Relaxed crystal structures

Pd2RhTe2 (Ibam), no spin, relaxed in r2SCAN:
{"group": "Ibam", "cell": {"a": 6.431, "b": 10.956, "c": 5.533}, "sites": [["Rh", "4a", 0, 0, 0.25], ["Pd", "8j", 0.138, 0.391, 0], ["Te", "8j", 0.2338, 0.145, 0]]}

Ni3Pd3Te4 (Cm), relaxed in r2SCAN:
{"group": "Cm", "cell": {"a": 12.788, "b": 5.16, "c": 6.295, "beta": 119.11}, "sites": [["Ni", "4b", 0, 0.2489, 0], ["Ni", "2a", 0.3951, 0, 0.2555], ["Pd", "2a", 0.6041, 0, 0.744], ["Pd", "2a", 0.8973, 0, 0.5359], ["Pd", "2a", 0.1097, 0, 0.4825], ["Te", "2a", 0.155, 0, 0.9408], ["Te", "2a", 0.8567, 0, 0.085], ["Te", "2a", 0.6391, 0, 0.3679], ["Te", "2a", 0.359, 0, 0.6196]]}

CuNi2Pd3Te4 (Cm), no spin, relaxed in r2SCAN:
{"group": "Cm", "cell": {"a": 12.589, "b": 5.45, "c": 6.201, "beta": 119.13}, "sites": [["Ni", "4b", 0, 0.2565, 0], ["Cu", "2a", 0.3943, 0, 0.213], ["Pd", "2a", 0.6103, 0, 0.7633], ["Pd", "2a", 0.8934, 0, 0.5552], ["Pd", "2a", 0.1102, 0, 0.4516], ["Te", "2a", 0.1408, 0, 0.9056], ["Te", "2a", 0.8608, 0, 0.0919], ["Te", "2a", 0.6454, 0, 0.375], ["Te", "2a", 0.3617, 0, 0.6084]]}

NiPdTe (Pnma), relaxed in r2SCAN:
{"group": "Pnma", "cell": {"a": 6.814, "b": 4.158, "c": 7.103}, "sites": [["Pd", "4c", 0.0172, 0.25, 0.6435], ["Ni", "4c", 0.1265, 0.25, 0.0228], ["Te", "4c", 0.7746, 0.25, 0.1514]]}

Pd2RhTe2 (Cmcm), no spin, relaxed in r2SCAN:
{"group": "Cmcm", "cell": {"a": 3.809, "b": 13.006, "c": 7.792}, "sites": [["Pd", "8f", 0, 0.6576, 0.0691], ["Rh", "4c", 0, 0.4607, 0.25], ["Te", "4a", 0, 0, 0], ["Te", "4c", 0, 0.261, 0.25]]}

CuPd2Te2 (Cmcm), no spin, relaxed in r2SCAN:
{"group": "Cmcm", "cell": {"a": 3.955, "b": 12.711, "c": 7.77}, "sites": [["Pd", "8f", 0, 0.6551, 0.0683], ["Cu", "4c", 0, 0.4671, 0.25], ["Te", "4a", 0, 0, 0], ["Te", "4c", 0, 0.256, 0.25]]}

BiPd6Te3 (C2/m), relaxed in r2SCAN:
{"group": "C2/m", "cell": {"a": 12.876, "b": 4.007, "c": 7.799, "beta": 90.35}, "sites": [["Bi", "2a", 0, 0, 0], ["Te", "2c", 0, 0, 0.5], ["Te", "4i", 0.2538, 0, 0.2546], ["Pd", "4i", 0.4606, 0, 0.2506], ["Pd", "4i", 0.6612, 0, 0.0597], ["Pd", "4i", 0.656, 0, 0.4232]]}
